Relaxed point defects in InGaTe2 (R3m)

Each is one defect in a periodic cell, named by the atoms that it adds and removes. Nearby atoms may have rearranged, and its site needn't be the most stable one. Unless it was free, the lattice is the bulk crystal's, which may come from another functional.

Ga in place of one Te atom (Ga13In12Te23, charge -2, atomic moments summing to 0.5 μB), loosely relaxed in r2SCAN+rVV10:
48
Lattice="-8.3669 2.4153 -8.6789 -2.0917 -8.4536 -8.6789 -10.4586 1.2077 8.6789" pbc="T T T"
In -10.45 -6.042 -17.161
Ga -10.22 -5.917 -14.5
Te -12.613 -4.818 -13.614
Ga -8.314 -4.803 -13.335
Te -10.464 -3.643 -10.287
Te -6.291 -3.644 -10.296
Te -4.142 -7.282 -10.147
Te -14.723 -3.661 -10.141
Te -8.371 0.047 -10.147
In -8.366 -4.85 -8.82
In -12.553 -4.833 -8.794
In -10.456 -1.243 -8.784
In -16.763 -4.847 -8.495
Ga -12.544 -4.844 -6.184
Ga -8.348 -4.833 -6.202
Ga -10.437 -1.243 -6.17
Ga -4.183 -4.835 -6.141
Ga -14.649 -1.219 -6.103
Ga -6.286 -1.23 -6.138
Ga -16.922 -4.727 -5.843
Ga -18.821 -1.431 -5.844
Te -8.382 -7.227 -4.98
Te -10.441 -3.668 -4.974
Te -12.524 -0.001 -4.957
Te -14.554 -3.633 -4.918
Te -6.297 -3.647 -4.943
Te -2.129 -3.588 -4.925
Te -8.387 -0.073 -4.928
Te -4.186 -0.057 -4.928
Te -16.695 0.072 -4.916
Te -10.477 1.191 -1.552
Te -6.287 1.183 -1.595
Te -12.514 -2.451 -1.483
Te -8.428 -2.478 -1.466
Te -4.224 -2.457 -1.511
Te -14.664 1.25 -1.475
Te -10.472 -6.044 -1.359
In -14.66 -3.618 -0.086
In -16.74 -0.042 -0.083
In -12.571 -0.014 -0.08
In -8.371 -0.023 -0.108
In -4.194 -0.015 -0.101
In -6.308 -3.654 -0.031
In -10.478 -3.639 0.182
Ga -12.582 -0.018 2.523
Ga -8.37 0 2.501
Ga -4.183 0.008 2.509
Te -10.467 1.201 3.714

In in place of one Te atom (Ga12In13Te23, charge +1), relaxed in r2SCAN+rVV10:
48
Lattice="-8.3669 2.4153 -8.6789 -2.0917 -8.4536 -8.6789 -10.4586 1.2077 8.6789" pbc="T T T"
In -10.459 -6.038 -17.112
Ga -10.453 -6.093 -14.458
Te -12.711 -4.823 -13.593
In -8.847 -4.625 -12.904
Te -10.392 -3.652 -10.287
Te -14.631 -3.577 -10.266
Te -6.299 -3.631 -10.259
Te -4.117 -7.273 -10.081
Te -8.372 0.113 -10.134
In -16.736 -4.833 -8.92
In -12.561 -4.849 -8.846
In -10.465 -1.189 -8.823
In -8.331 -4.834 -8.71
Ga -16.323 -5.038 -6.341
Ga -12.494 -4.861 -6.211
Ga -10.503 -1.301 -6.197
Ga -6.316 -1.22 -6.156
Ga -8.347 -4.815 -6.1
Ga -4.22 -4.822 -6.105
Ga -14.657 -1.192 -6.136
Ga -18.679 -1.291 -5.83
Te -12.54 -0.02 -4.975
Te -8.401 -7.215 -4.906
Te -10.481 -3.664 -4.926
Te -14.591 -3.638 -4.924
Te -6.284 -3.586 -4.886
Te -2.103 -3.603 -4.895
Te -8.458 -0.167 -4.909
Te -4.23 0.038 -4.909
Te -16.645 0.136 -4.88
Te -14.642 1.158 -1.566
Te -10.495 1.186 -1.575
Te -6.286 1.273 -1.617
Te -4.233 -2.404 -1.538
Te -10.557 -6.013 -1.374
Te -12.497 -2.461 -1.398
Te -8.456 -2.459 -1.447
In -6.302 -3.615 -0.064
In -16.757 -0.004 -0.1
In -12.562 -0.004 -0.065
In -8.367 0.02 -0.138
In -4.215 0.02 -0.103
In -14.674 -3.607 -0.045
In -10.448 -3.653 0.198
Ga -12.544 -0.012 2.542
Ga -4.277 0.006 2.515
Ga -8.342 0.058 2.482
Te -10.457 1.212 3.712

In in place of one Te atom (Ga12In13Te23, charge -1), relaxed in r2SCAN+rVV10:
48
Lattice="-8.3669 2.4153 -8.6789 -2.0917 -8.4536 -8.6789 -10.4586 1.2077 8.6789" pbc="T T T"
In -10.478 -6.038 -17.169
Ga -10.472 -6.052 -14.52
Te -12.693 -4.819 -13.595
In -8.363 -4.815 -13.633
Te -10.453 -3.648 -10.304
Te -6.279 -3.619 -10.269
Te -4.147 -7.274 -10.14
Te -14.732 -3.648 -10.132
Te -8.387 0.064 -10.133
In -12.556 -4.832 -8.815
In -8.363 -4.841 -8.806
In -10.474 -1.248 -8.796
In -16.734 -4.852 -8.483
Ga -12.503 -4.837 -6.204
Ga -8.347 -4.827 -6.191
Ga -10.48 -1.29 -6.182
Ga -4.192 -4.83 -6.143
Ga -14.654 -1.211 -6.092
Ga -6.282 -1.222 -6.143
Ga -16.715 -4.827 -5.84
Te -8.393 -7.203 -4.955
Te -10.435 -3.681 -4.954
Te -12.536 0.008 -4.963
Te -14.489 -3.629 -4.893
Te -6.294 -3.633 -4.944
Te -2.171 -3.531 -4.894
Te -8.436 -0.134 -4.92
Te -4.161 -0.091 -4.9
Te -16.668 0.15 -4.901
Te -10.489 1.2 -1.575
Te -6.285 1.217 -1.629
Te -12.501 -2.449 -1.466
Te -4.244 -2.45 -1.497
Te -14.658 1.271 -1.471
Te -8.441 -2.462 -1.444
Te -10.469 -6.039 -1.285
In -14.649 -3.616 -0.085
In -16.74 -0.001 -0.088
In -12.563 -0.003 -0.086
In -8.375 0.014 -0.137
In -4.214 0.003 -0.114
In -6.324 -3.645 -0.017
In -10.475 -3.614 0.199
Ga -12.567 0.005 2.511
Ga -4.244 0.016 2.497
Ga -8.35 0.06 2.473
Ga -10.46 -3.591 2.847
Te -10.456 1.219 3.699

In in place of one Te atom (Ga12In13Te23, charge -3), loosely relaxed in r2SCAN+rVV10:
48
Lattice="-8.3669 2.4153 -8.6789 -2.0917 -8.4536 -8.6789 -10.4586 1.2077 8.6789" pbc="T T T"
In -10.43 -6.032 -17.254
Ga -10.048 -5.808 -14.601
Te -12.558 -4.827 -13.654
In -8.325 -4.81 -12.725
Te -4.176 -7.257 -10.17
Te -14.686 -3.647 -10.182
Te -10.492 -3.621 -10.229
Te -6.284 -3.62 -10.212
Te -8.363 0.031 -10.219
In -8.384 -4.831 -8.773
In -10.441 -1.181 -8.775
In -12.575 -4.834 -8.747
In -16.781 -4.827 -8.584
Ga -8.368 -4.825 -6.167
Ga -10.417 -1.192 -6.165
Ga -12.574 -4.831 -6.141
Ga -4.164 -4.834 -6.128
Ga -14.652 -1.221 -6.138
Ga -6.295 -1.178 -6.119
Ga -17.133 -4.634 -5.947
Ga -18.836 -1.622 -5.919
Te -8.393 -7.235 -4.979
Te -14.656 -3.641 -4.991
Te -10.453 -3.628 -4.967
Te -6.299 -3.632 -4.965
Te -16.715 0.008 -4.961
Te -12.538 -0.004 -4.966
Te -8.387 0.017 -4.954
Te -4.191 0.007 -4.975
Te -2.11 -3.601 -4.948
Te -10.475 -6.013 -1.493
Te -8.385 -2.451 -1.546
Te -12.548 -2.437 -1.549
Te -4.206 -2.426 -1.531
Te -14.669 1.232 -1.519
Te -10.476 1.194 -1.523
Te -6.303 1.181 -1.519
In -14.622 -3.617 -0.064
In -6.298 -3.64 -0.069
In -8.396 -0.061 -0.069
In -16.745 0.012 -0.058
In -12.591 -0.03 -0.094
In -4.18 -0.015 -0.067
In -10.468 -3.606 0.104
Ga -12.619 -0.035 2.512
Ga -8.392 -0.039 2.534
Ga -4.163 0.016 2.534
Te -10.5 1.186 3.712

In in place of one Te atom (Ga12In13Te23, charge -2, atomic moments summing to 0.5 μB), relaxed in r2SCAN+rVV10:
48
Lattice="-8.3669 2.4153 -8.6789 -2.0917 -8.4536 -8.6789 -10.4586 1.2077 8.6789" pbc="T T T"
In -10.469 -6.031 -17.176
Ga -10.314 -5.944 -14.514
Te -12.66 -4.807 -13.608
In -8.336 -4.787 -13.161
Te -10.458 -3.642 -10.3
Te -6.294 -3.626 -10.285
Te -4.154 -7.268 -10.159
Te -14.714 -3.646 -10.158
Te -8.381 0.058 -10.158
In -12.553 -4.828 -8.802
In -8.369 -4.84 -8.81
In -10.46 -1.236 -8.79
In -16.745 -4.844 -8.511
Ga -12.525 -4.843 -6.192
Ga -8.348 -4.822 -6.196
Ga -10.452 -1.25 -6.177
Ga -4.185 -4.826 -6.143
Ga -14.649 -1.215 -6.109
Ga -6.286 -1.216 -6.14
Ga -16.872 -4.744 -5.863
Ga -18.83 -1.348 -5.873
Te -8.394 -7.209 -4.974
Te -10.439 -3.666 -4.968
Te -12.534 0.005 -4.965
Te -14.529 -3.634 -4.93
Te -6.298 -3.637 -4.947
Te -2.144 -3.56 -4.921
Te -8.411 -0.085 -4.934
Te -4.177 -0.058 -4.929
Te -16.684 0.098 -4.925
Te -10.482 1.196 -1.563
Te -6.294 1.192 -1.589
Te -8.419 -2.464 -1.487
Te -12.527 -2.438 -1.512
Te -4.225 -2.442 -1.511
Te -14.668 1.255 -1.493
Te -10.473 -6.031 -1.348
In -14.652 -3.608 -0.086
In -16.744 -0.015 -0.083
In -12.577 -0.008 -0.094
In -8.382 -0.018 -0.109
In -4.197 -0.005 -0.098
In -6.311 -3.646 -0.037
In -10.484 -3.601 0.157
Ga -12.597 -0.015 2.506
Ga -8.37 0.019 2.498
Ga -4.212 0.017 2.507
Te -10.479 1.203 3.702

In in place of one Ga atom (Ga11In13Te24, charge -2), relaxed in r2SCAN+rVV10:
48
Lattice="-8.3669 2.4153 -8.6789 -2.0917 -8.4536 -8.6789 -10.4586 1.2077 8.6789" pbc="T T T"
In -10.299 -5.9 -14.95
Te -12.587 -4.797 -13.578
Te -8.264 -4.623 -13.468
Te -8.387 -0.094 -10.271
Te -4.249 -7.223 -10.196
Te -10.484 -3.661 -10.16
Te -14.646 -3.59 -10.151
Te -6.211 -3.643 -10.117
In -16.912 -4.582 -8.758
In -10.462 -1.211 -8.754
In -12.595 -4.86 -8.714
In -8.354 -4.856 -8.73
Ga -10.44 -1.18 -6.153
Ga -12.58 -4.842 -6.122
Ga -8.383 -4.826 -6.13
Ga -16.834 -4.737 -6.132
Ga -14.7 -1.169 -6.119
Ga -6.309 -1.202 -6.122
Ga -4.199 -4.772 -6.047
Te -14.657 -3.596 -4.959
Te -10.478 -3.601 -4.959
Te -8.337 -7.222 -4.903
Te -6.342 -3.607 -4.906
Te -12.526 -0.012 -4.931
Te -8.371 -0.005 -4.907
Te -4.24 0.041 -4.938
Te -16.576 0.073 -4.709
Te -2.334 -3.501 -4.638
Te -10.43 -6.293 -2.112
Te -8.38 -2.411 -1.6
Te -4.2 -2.406 -1.482
Te -10.498 1.156 -1.431
Te -6.346 1.157 -1.44
Te -12.328 -2.631 -1.32
Te -14.566 1.232 -1.327
In -12.412 -7.201 -0.383
In -16.737 0.019 -0.051
In -14.553 -3.635 0.022
In -6.338 -3.56 -0.05
In -12.532 -0.177 0.025
In -8.434 -0.121 0.025
In -4.194 -0.012 -0.029
In -10.063 -4.143 0.067
Ga -10.504 -3.297 2.612
Ga -12.643 -0.062 2.611
Ga -8.356 -0.041 2.646
Ga -4.175 0.004 2.564
Te -10.527 1.191 3.745

Ga in place of one Te atom (Ga33In32Te63, charge -1), relaxed in r2SCAN+rVV10:
128
Lattice="-16.7337 0 0 -8.3669 -14.4919 0 -8.3669 -4.8306 17.3578" pbc="T T T"
In -12.575 -7.258 0.003
In -18.861 -10.885 0.162
In -14.632 -10.88 0.179
In -16.741 -7.241 0.195
Ga -25.105 -14.49 2.567
Ga -20.916 -14.494 2.569
Ga -16.739 -14.474 2.598
Ga -12.558 -14.496 2.576
Ga -23.016 -10.86 2.571
Ga -10.458 -10.859 2.577
Ga -20.911 -7.254 2.606
Ga -12.566 -7.253 2.616
Ga -8.368 -7.25 2.578
Ga -18.835 -3.619 2.578
Ga -14.638 -3.625 2.576
Ga -10.462 -3.618 2.576
Ga -6.277 -3.618 2.576
Ga -18.778 -10.836 2.81
Ga -14.701 -10.832 2.829
Ga -16.738 -7.313 2.852
Ga -16.745 -9.669 3.449
Te -23.017 -13.285 3.778
Te -18.858 -13.338 3.831
Te -14.616 -13.339 3.832
Te -10.456 -13.283 3.783
Te -20.986 -9.657 3.835
Te -12.488 -9.657 3.845
Te -8.368 -9.664 3.791
Te -18.867 -5.977 3.838
Te -14.61 -5.98 3.847
Te -10.452 -6.031 3.79
Te -6.284 -6.03 3.79
Te -16.734 -2.405 3.784
Te -12.556 -2.408 3.783
Te -8.369 -2.416 3.79
Te -4.184 -2.41 3.787
Te -16.727 -12.05 7.111
Te -18.808 -8.458 7.125
Te -14.649 -8.456 7.125
Te -27.19 -15.698 7.166
Te -23.005 -15.698 7.167
Te -18.817 -15.704 7.177
Te -14.64 -15.705 7.178
Te -25.097 -12.073 7.17
Te -20.92 -12.076 7.157
Te -12.54 -12.074 7.158
Te -23.012 -8.444 7.178
Te -10.447 -8.445 7.18
Te -20.924 -4.824 7.178
Te -16.73 -4.822 7.161
Te -12.537 -4.825 7.177
Te -8.364 -4.826 7.178
In -23.007 -13.286 8.626
In -18.809 -13.27 8.592
In -14.649 -13.271 8.594
In -10.454 -13.286 8.626
In -20.902 -9.658 8.599
In -16.728 -9.658 8.61
In -12.557 -9.656 8.602
In -8.362 -9.666 8.637
In -18.822 -6.048 8.6
In -14.639 -6.047 8.601
In -10.451 -6.035 8.639
In -6.278 -6.035 8.638
In -16.732 -2.411 8.626
In -12.55 -2.41 8.634
In -8.363 -2.418 8.638
In -4.175 -2.412 8.634
Ga -29.266 -16.897 11.239
Ga -25.089 -16.894 11.236
Ga -20.915 -16.897 11.241
Ga -16.725 -16.903 11.243
Ga -27.179 -13.28 11.236
Ga -23.004 -13.282 11.236
Ga -18.806 -13.27 11.207
Ga -14.637 -13.27 11.208
Ga -25.092 -9.664 11.244
Ga -20.901 -9.651 11.212
Ga -16.723 -9.654 11.22
Ga -12.545 -9.652 11.215
Ga -23.004 -6.031 11.243
Ga -18.815 -6.035 11.213
Ga -14.632 -6.034 11.214
Ga -10.449 -6.032 11.245
Te -18.819 -15.679 12.445
Te -14.631 -15.68 12.443
Te -20.901 -12.068 12.431
Te -16.722 -12.065 12.441
Te -12.547 -12.067 12.437
Te -22.992 -8.454 12.449
Te -18.814 -8.446 12.439
Te -14.635 -8.447 12.438
Te -20.902 -4.826 12.448
Te -16.724 -4.828 12.435
Te -27.178 -15.69 12.464
Te -23.003 -15.691 12.468
Te -25.093 -12.077 12.467
Te -10.458 -8.455 12.453
Te -12.55 -4.825 12.451
Te -8.36 -4.824 12.47
Te -31.383 -18.111 15.869
Te -27.199 -18.073 15.902
Te -23.021 -18.067 15.918
Te -18.84 -18.113 15.872
Te -29.255 -14.505 15.904
Te -20.969 -14.506 15.917
Te -16.746 -14.491 15.877
Te -27.155 -10.903 15.927
Te -23.058 -10.903 15.927
Te -18.849 -10.877 15.889
Te -14.637 -10.875 15.886
Te -25.111 -7.251 15.873
Te -20.931 -7.247 15.87
Te -16.743 -7.233 15.887
Te -12.555 -7.246 15.874
Te -25.11 -14.495 16.061
In -25.113 -19.301 17.342
In -18.848 -15.696 17.328
In -14.64 -15.694 17.321
In -16.742 -12.078 17.328
In -23.02 -8.469 17.327
In -18.839 -8.454 17.325
In -14.649 -8.454 17.327
In -10.467 -8.47 17.33
In -20.917 -4.826 17.32
In -12.569 -4.828 17.329
In -8.378 -4.832 17.317
In -29.277 -12.09 17.351
